Relaxed structures from a DFT study of the midpoint of the slip by 1/6[11-2] on (111) in a random fcc Ag0.833Al0.167 alloy

They can include metastable forms and reference structures, such as a clean host or a free molecule. Learned potentials proposed many of the starting structures, and made any amorphous part.

The alloy (Ag60Al12), relaxed in r2SCAN with the slip held at 50% of its length:
72
Lattice="8.6473 -4.9925 0 0 9.985 0 0.7206 0.416 14.173" pbc="T T T"
Ag 2.902 3.418 1.136
Ag 1.54 5.896 1.144
Ag 5.679 -1.7 1.242
Ag 8.675 -1.665 1.209
Ag 4.321 0.826 1.218
Ag 7.245 0.794 1.176
Ag 1.414 0.868 1.189
Ag 5.791 3.312 1.211
Ag 8.675 3.349 1.164
Al 4.349 5.815 1.214
Al 2.83 8.417 1.184
Ag 7.155 5.864 1.279
Ag 2.973 6.686 3.44
Al 8.73 -3.327 3.54
Ag 8.647 1.643 3.526
Ag 5.772 1.682 3.54
Ag 4.351 4.232 3.527
Ag 1.47 9.156 3.535
Ag 7.229 -0.891 3.551
Ag 4.335 -0.815 3.576
Ag 2.859 1.697 3.551
Ag 1.443 4.189 3.63
Ag 7.246 4.226 3.573
Al 5.807 6.682 3.605
Ag 1.489 7.347 5.848
Ag 7.204 -2.502 5.874
Ag 5.79 0.013 5.907
Al 8.609 -0.021 5.93
Ag 1.424 2.515 5.927
Ag 4.321 2.502 5.886
Ag 7.256 2.483 5.889
Al 2.907 4.929 5.882
Ag 5.754 4.982 5.909
Ag 8.684 5.01 5.89
Ag 4.309 7.44 5.868
Ag 2.874 -0.06 5.985
Ag 7.202 0.806 8.225
Al 1.445 0.857 8.219
Ag 8.735 3.327 8.196
Ag 1.452 5.776 8.198
Ag 4.318 5.823 8.22
Ag 5.692 -1.677 8.251
Ag 8.662 -1.71 8.296
Ag 4.231 0.803 8.304
Ag 2.897 3.316 8.252
Ag 5.801 3.304 8.269
Ag 7.259 5.811 8.282
Al 2.896 8.262 8.269
Ag 1.427 9.213 10.48
Al 8.562 -3.353 10.596
Ag 4.285 -0.853 10.643
Ag 7.238 -0.866 10.593
Ag 5.71 1.634 10.6
Ag 8.626 1.639 10.586
Ag 7.191 4.148 10.639
Al 1.423 4.21 10.557
Ag 4.269 4.183 10.612
Ag 2.84 6.645 10.587
Ag 5.777 6.652 10.641
Ag 2.702 1.764 10.67
Ag 0.69 0.461 12.928
Ag 7.951 -2.086 13.01
Ag 6.503 0.402 13.017
Ag 4.984 2.933 13.001
Ag 7.925 2.885 13.027
Ag 0.859 5.344 12.962
Al 3.624 5.456 12.961
Ag 2.155 7.946 12.969
Ag 4.987 -2.099 13.12
Ag 3.588 0.447 13.051
Al 2.151 2.885 13.072
Ag 6.423 5.412 13.099

The alloy (Ag60Al12), relaxed in r2SCAN with the slip held at 50% of its length:
72
Lattice="8.6462 -4.9919 0 0 9.9837 0 -0.7205 0.416 14.1794" pbc="T T T"
Ag 7.872 3.617 1.206
Ag 6.485 -3.738 1.334
Ag 5.059 -1.248 1.345
Ag 7.929 -1.146 1.326
Ag 0.706 1.224 1.308
Ag 3.604 1.204 1.338
Ag 2.16 3.735 1.267
Al 0.711 6.222 1.304
Al 6.403 1.247 1.383
Ag 5.016 3.746 1.368
Ag 3.53 6.213 1.371
Ag 2.126 8.674 1.407
Ag 8.003 2.062 3.616
Ag 0.843 4.611 3.639
Ag 7.923 -2.844 3.669
Ag 3.551 -0.441 3.739
Ag 6.462 -0.381 3.665
Ag 2.15 2.091 3.711
Ag 5.062 2.108 3.673
Al 3.653 4.525 3.67
Ag 6.495 4.592 3.674
Ag 4.957 7.037 3.706
Al 2.166 7.087 3.745
Ag 0.707 9.566 3.689
Ag 7.968 -4.517 5.994
Ag 6.481 -2.069 6.022
Ag 7.958 0.404 6.008
Al 2.195 0.465 5.988
Ag 5.047 0.454 6.023
Ag 3.545 2.911 6.039
Al 0.686 2.964 6.046
Ag 2.168 5.422 5.982
Ag 5.022 5.391 6.022
Ag 3.566 -2.013 6.112
Ag 6.544 2.935 6.053
Ag 0.752 7.993 6.095
Ag 0.761 1.164 8.281
Ag 5.08 -1.262 8.422
Ag 7.967 -1.238 8.365
Ag 3.573 1.169 8.361
Ag 6.478 1.28 8.385
Ag 5.008 3.737 8.404
Ag 2.136 3.793 8.399
Al 7.86 3.752 8.398
Ag 6.521 6.2 8.368
Ag 3.588 6.26 8.404
Ag 0.701 6.356 8.413
Al 2.208 8.697 8.454
Ag 0.752 9.515 10.634
Ag 7.962 -2.906 10.705
Ag 2.161 2.134 10.698
Ag 6.482 4.537 10.723
Al 0.671 4.572 10.694
Al 3.618 4.551 10.706
Ag 5.061 7.017 10.746
Ag 3.599 -0.462 10.759
Ag 6.506 -0.429 10.754
Ag 5 2.071 10.771
Ag 7.897 2.079 10.77
Ag 2.151 6.913 10.834
Ag 0.721 2.941 13.032
Al 6.514 2.89 13.041
Ag 7.911 5.394 13.036
Ag 6.474 -2.073 13.107
Ag 2.142 0.421 13.075
Ag 3.585 2.969 13.084
Ag -0.613 5.416 13.073
Al 2.206 5.411 13.135
Ag 5.029 5.37 13.072
Ag 3.591 7.899 13.125
Ag 5.104 0.506 13.167
Ag 0.705 7.902 13.155

The alloy (Ag60Al12), relaxed in r2SCAN with the slip held at 50% of its length:
72
Lattice="8.6462 -4.9919 0 0 9.9837 0 0 -0.832 14.1719" pbc="T T T"
Ag 1.394 0.836 1.231
Ag 4.283 0.809 1.239
Ag 8.613 3.186 1.221
Ag 2.889 3.341 1.246
Al 1.462 5.827 1.247
Ag 7.167 -4.18 1.27
Ag 2.839 -1.643 1.255
Ag 5.763 -1.643 1.259
Al 7.177 0.779 1.252
Ag 5.785 3.232 1.268
Ag 0.003 3.395 1.294
Ag 4.225 5.825 1.276
Ag 0.072 5.828 3.547
Ag 5.808 0.891 3.603
Al 4.359 3.297 3.636
Ag 8.644 -4.104 3.68
Ag 4.292 -1.681 3.689
Ag 7.188 -1.651 3.693
Ag 2.877 0.83 3.702
Ag 1.53 3.323 3.699
Ag 7.201 3.38 3.687
Al 2.878 5.81 3.712
Ag 5.669 5.793 3.686
Ag 1.452 8.314 3.692
Ag 7.206 -3.321 6.03
Al 2.919 -0.789 5.968
Ag 5.76 -0.783 6.002
Ag 4.277 1.672 6
Ag 7.257 1.68 6.03
Ag 0.026 4.156 6.013
Ag 2.893 4.181 5.98
Ag 5.74 4.151 6.014
Ag 0.041 9.196 5.997
Al 1.415 1.709 6.051
Ag 1.467 6.728 6.069
Ag 4.284 6.736 6.069
Ag 1.485 -0.085 8.27
Ag 4.292 -0.064 8.333
Ag 5.798 -2.508 8.397
Ag 7.199 0.027 8.374
Ag 0.044 2.495 8.372
Ag 5.73 2.487 8.385
Al 8.574 2.486 8.383
Ag 2.857 2.559 8.383
Ag 7.248 4.944 8.363
Ag 4.316 5.02 8.379
Ag 1.416 5.111 8.415
Al 2.924 7.452 8.409
Ag 1.463 8.257 10.611
Ag 4.311 -1.707 10.712
Ag 7.238 -1.683 10.744
Ag 0.04 0.825 10.719
Ag 5.722 0.825 10.746
Ag 2.87 0.902 10.672
Al 1.377 3.338 10.703
Al 4.341 3.302 10.68
Ag 7.198 3.287 10.729
Ag 5.794 5.775 10.728
Ag 8.611 0.824 10.774
Ag 2.896 5.666 10.797
Ag 2.875 -0.806 13.018
Ag 1.443 1.717 13.042
Ag 4.312 1.718 13.042
Ag 7.214 -3.355 13.102
Ag 5.822 -0.767 13.103
Al 7.202 1.685 13.06
Al 2.921 4.147 13.102
Ag 5.719 4.129 13.076
Ag 8.636 4.101 13.058
Ag 0.052 4.2 13.131
Ag 1.479 6.632 13.09
Ag 4.34 6.67 13.086

The alloy (Ag60Al12), relaxed in r2SCAN with the slip held at 50% of its length:
72
Lattice="8.6462 -4.9919 0 0 9.9837 0 0.7205 0.416 14.1701" pbc="T T T"
Ag 1.414 0.831 1.234
Ag 8.602 3.224 1.164
Ag 2.876 3.33 1.247
Ag 5.787 3.273 1.182
Ag 7.182 5.829 1.229
Ag 5.762 -1.646 1.267
Ag 8.657 -1.577 1.278
Ag 4.274 0.799 1.271
Al 7.152 0.802 1.268
Al 1.439 5.806 1.264
Ag 4.256 5.797 1.25
Ag 2.847 8.273 1.296
Ag 8.702 1.617 3.521
Ag 5.807 1.674 3.524
Al 4.411 4.127 3.5
Ag 8.621 -3.3 3.554
Ag 7.187 -0.83 3.594
Ag 1.61 4.212 3.649
Ag 7.188 4.167 3.583
Ag 5.66 6.627 3.613
Al 2.875 6.719 3.602
Ag 1.398 9.134 3.573
Ag 4.255 -0.834 3.695
Ag 2.904 1.709 3.744
Ag 3.569 5.382 5.831
Ag 4.95 2.91 5.928
Ag 7.95 -2.057 6.01
Al 3.654 0.434 6.014
Ag 0.785 0.476 5.958
Ag 6.475 0.471 5.982
Ag 7.975 2.953 6.008
Ag 0.714 5.424 6.023
Ag 6.479 5.423 6.015
Ag 2.228 7.983 6.045
Ag 5.05 -2.021 6.101
Al 2.105 2.948 6.086
Ag 7.971 -3.786 8.342
Ag 2.193 1.157 8.279
Ag 5.01 1.188 8.313
Ag 3.574 3.802 8.332
Al 0.657 8.729 8.343
Al 3.659 -1.292 8.421
Ag 6.525 -1.253 8.399
Ag 7.917 1.287 8.368
Ag 6.445 3.732 8.351
Ag 0.759 3.755 8.375
Ag 5.025 6.249 8.352
Ag 2.145 6.356 8.382
Ag 2.186 -0.478 10.606
Al 5.061 4.543 10.646
Ag 6.51 -2.961 10.703
Ag 5.029 -0.448 10.711
Ag 7.952 -0.426 10.742
Ag 0.754 2.08 10.707
Ag 6.439 2.072 10.731
Ag 3.588 2.151 10.659
Ag 7.926 4.532 10.688
Al 2.099 4.582 10.688
Ag 0.696 7.061 10.75
Ag 3.62 6.903 10.776
Ag 0.714 0.364 13.029
Ag 3.599 0.431 13.041
Al 7.938 2.925 13.014
Ag 2.158 2.963 13.034
Ag 5.019 2.957 13.025
Ag 6.441 5.374 13.023
Ag 5.063 -2.066 13.074
Ag 7.928 -2.096 13.082
Ag 6.537 0.487 13.114
Al 3.632 5.391 13.09
Ag 0.771 5.463 13.125
Ag 2.215 7.877 13.07

The alloy (Ag60Al12), relaxed in r2SCAN with the slip held at 50% of its length:
72
Lattice="8.6462 -4.9919 0 0 9.9837 0 -0.7205 0.416 14.1775" pbc="T T T"
Ag 5.769 -1.641 1.234
Ag 1.411 0.823 1.207
Ag 4.292 0.806 1.232
Ag 2.875 3.336 1.193
Ag 5.781 3.276 1.187
Al 1.439 5.817 1.237
Ag 7.196 5.828 1.212
Ag -0.046 8.214 1.156
Al 7.151 0.809 1.275
Ag -0.005 3.404 1.253
Ag 4.257 5.789 1.251
Ag 2.836 8.264 1.291
Al 4.384 4.102 3.542
Ag 0.073 6.642 3.538
Ag 1.43 -0.826 3.596
Ag 4.275 -0.842 3.624
Ag 7.178 -0.793 3.59
Ag -0.01 1.716 3.582
Ag 2.862 1.681 3.598
Ag 5.791 1.693 3.557
Ag 1.54 4.198 3.553
Ag 7.209 4.165 3.562
Ag 5.7 6.618 3.561
Al 2.894 6.668 3.621
Ag 2.903 5.01 5.849
Ag 4.344 -2.466 5.932
Ag 7.214 -2.46 5.928
Ag 0.019 0.036 5.924
Al 2.878 0.047 5.89
Ag 5.726 0.053 5.946
Ag 4.245 2.506 5.902
Al 1.382 2.563 5.932
Ag 0.033 5 5.945
Ag 5.754 4.962 5.893
Ag 7.266 2.515 5.972
Ag 1.522 7.567 5.966
Ag 3.586 1.135 8.274
Ag 0.748 1.2 8.292
Ag 5.012 3.737 8.35
Ag 2.14 3.77 8.292
Ag 3.577 6.247 8.331
Ag 6.526 6.195 8.316
Ag 5.092 -1.279 8.38
Ag 7.953 -1.215 8.392
Ag 6.476 1.291 8.37
Al 7.866 3.763 8.351
Ag 0.687 6.368 8.379
Al 2.218 8.693 8.385
Ag 2.155 2.151 10.639
Al 3.616 4.541 10.624
Ag 0.753 9.502 10.593
Ag 7.955 -2.915 10.699
Ag 3.591 -0.451 10.695
Ag 6.504 -0.42 10.743
Ag 4.996 2.08 10.718
Ag 7.899 2.072 10.746
Ag 6.481 4.538 10.683
Al 0.665 4.575 10.675
Ag 5.062 7.02 10.684
Ag 2.182 6.901 10.767
Ag 2.16 0.429 13.023
Al 6.495 2.929 13.011
Ag 0.716 2.961 13.014
Ag 3.581 2.964 13.008
Ag 7.921 5.35 13.018
Ag 5 5.377 13.018
Ag 3.619 -2.071 13.07
Ag 6.486 -2.103 13.062
Ag 5.099 0.491 13.094
Ag 7.975 0.47 13.117
Al 2.192 5.397 13.077
Ag 0.771 7.877 13.064

The alloy (Ag60Al12), relaxed in r2SCAN with the slip held at 50% of its length:
72
Lattice="8.6462 -4.9919 0 0 9.9837 0 0 -0.832 14.1679" pbc="T T T"
Ag 8.603 3.225 1.132
Ag 7.197 -4.152 1.201
Ag 5.767 -1.646 1.209
Ag 1.416 0.822 1.192
Ag 4.285 0.805 1.219
Ag 2.869 3.334 1.193
Ag 5.781 3.276 1.172
Ag -0.001 3.399 1.243
Al 1.437 5.82 1.248
Ag 4.26 5.788 1.246
Al 7.147 0.815 1.251
Ag 2.841 8.26 1.261
Ag 5.78 1.7 3.542
Al 4.379 4.104 3.53
Ag 7.203 4.173 3.549
Ag 0.065 6.638 3.514
Ag 5.69 -3.355 3.568
Ag 1.44 -0.836 3.558
Ag 4.274 -0.847 3.6
Ag 7.179 -0.798 3.554
Ag 0 1.721 3.563
Ag 2.866 1.683 3.615
Ag 1.55 4.202 3.566
Al 2.901 6.654 3.619
Ag 7.22 -2.479 5.911
Ag 4.3 -2.426 5.95
Ag 0.045 0.047 5.866
Ag 5.771 0.046 5.898
Al 2.916 0.052 5.867
Ag 4.255 2.511 5.934
Ag 7.245 2.523 5.933
Ag 0.025 4.98 5.93
Ag 2.88 4.983 5.907
Ag 5.736 4.983 5.887
Ag 1.481 7.557 5.935
Al 1.411 2.556 5.971
Ag 7.221 -4.228 8.23
Al 2.945 -1.657 8.235
Ag 1.472 0.724 8.161
Ag 4.31 0.743 8.218
Al 8.567 3.345 8.216
Ag 5.817 -1.689 8.291
Ag 7.219 0.859 8.277
Ag 0.053 3.316 8.313
Ag 5.705 3.311 8.292
Ag 4.29 5.873 8.253
Ag 1.432 5.993 8.307
Ag 2.852 3.348 8.422
Ag 1.463 8.279 10.488
Ag 4.287 -1.699 10.643
Ag 2.874 0.928 10.624
Ag 7.237 3.307 10.634
Ag 7.216 -1.671 10.728
Ag 8.628 0.784 10.744
Ag 0.033 0.851 10.652
Ag 5.739 0.851 10.7
Al 1.363 3.309 10.729
Al 4.367 3.286 10.679
Ag 5.771 5.787 10.654
Ag 2.885 5.6 10.751
Ag 7.209 -3.354 13.036
Ag 2.878 -0.826 12.985
Ag 1.433 1.703 12.995
Ag 4.297 1.708 12.995
Al 7.206 1.689 12.984
Ag 5.733 4.13 12.996
Ag 1.493 6.642 13.021
Ag 4.341 6.661 13.033
Ag 0 9.094 12.983
Ag 5.808 -0.765 13.067
Ag 0.048 4.224 13.13
Al 2.92 4.158 13.09

The alloy (Ag60Al12), relaxed in r2SCAN with the slip held at 50% of its length:
72
Lattice="8.6462 -4.9919 0 0 9.9837 0 0.7205 0.416 14.1708" pbc="T T T"
Ag 8.6 3.223 1.128
Ag 2.873 3.336 1.14
Ag 5.762 -1.645 1.192
Ag 8.652 -1.586 1.216
Ag 1.417 0.823 1.183
Ag 4.298 0.808 1.191
Al 7.154 0.803 1.223
Ag 5.773 3.265 1.172
Al 1.43 5.811 1.2
Ag 4.248 5.797 1.244
Ag 7.213 5.844 1.223
Ag 2.828 8.262 1.25
Ag 7.176 -0.808 3.53
Ag 8.713 1.645 3.5
Ag 5.788 1.689 3.524
Al 4.379 4.111 3.506
Ag 1.558 4.201 3.523
Ag 7.201 4.172 3.545
Ag 8.649 -3.266 3.556
Ag 4.271 -0.852 3.588
Ag 2.878 1.685 3.572
Ag 5.681 6.628 3.564
Al 2.892 6.67 3.604
Ag 1.432 9.148 3.565
Al 2.914 0.049 5.845
Ag 2.893 5.008 5.849
Ag 7.199 -2.491 5.898
Ag 5.773 0.04 5.879
Ag 8.678 -0.015 5.885
Al 1.405 2.543 5.916
Ag 4.276 2.507 5.89
Ag 7.26 2.517 5.926
Ag 5.745 4.984 5.884
Ag 8.681 5.042 5.876
Ag 1.47 7.57 5.969
Ag 4.285 7.562 5.962
Ag 1.479 0.761 8.147
Ag 8.679 -1.66 8.233
Ag 4.29 0.756 8.193
Ag 5.793 -1.681 8.277
Ag 7.211 0.86 8.256
Ag 5.741 3.325 8.266
Al 8.577 3.324 8.291
Ag 2.853 3.386 8.26
Ag 4.318 5.846 8.26
Ag 7.245 5.77 8.263
Ag 1.423 5.943 8.304
Al 2.918 8.284 8.3
Al 4.347 4.134 10.538
Ag 1.456 9.098 10.48
Ag 8.702 -3.295 10.591
Ag 4.281 -0.881 10.576
Ag 7.203 -0.834 10.617
Ag 5.7 1.63 10.582
Ag 2.88 1.732 10.559
Al 1.358 4.173 10.566
Ag 5.805 6.6 10.624
Ag 8.636 1.654 10.683
Ag 7.212 4.11 10.66
Ag 2.927 6.482 10.691
Ag 5.007 2.999 12.917
Ag 5.054 -2.077 13.024
Ag 7.923 -2.096 13.03
Ag 3.617 0.421 13.003
Ag 6.549 0.515 13.05
Ag 2.124 2.93 12.952
Al 7.921 2.928 13.004
Ag 2.191 7.867 13.002
Ag 0.712 10.317 12.976
Ag 0.774 5.44 13.065
Al 3.653 5.412 13.051
Ag 6.489 5.399 13.084
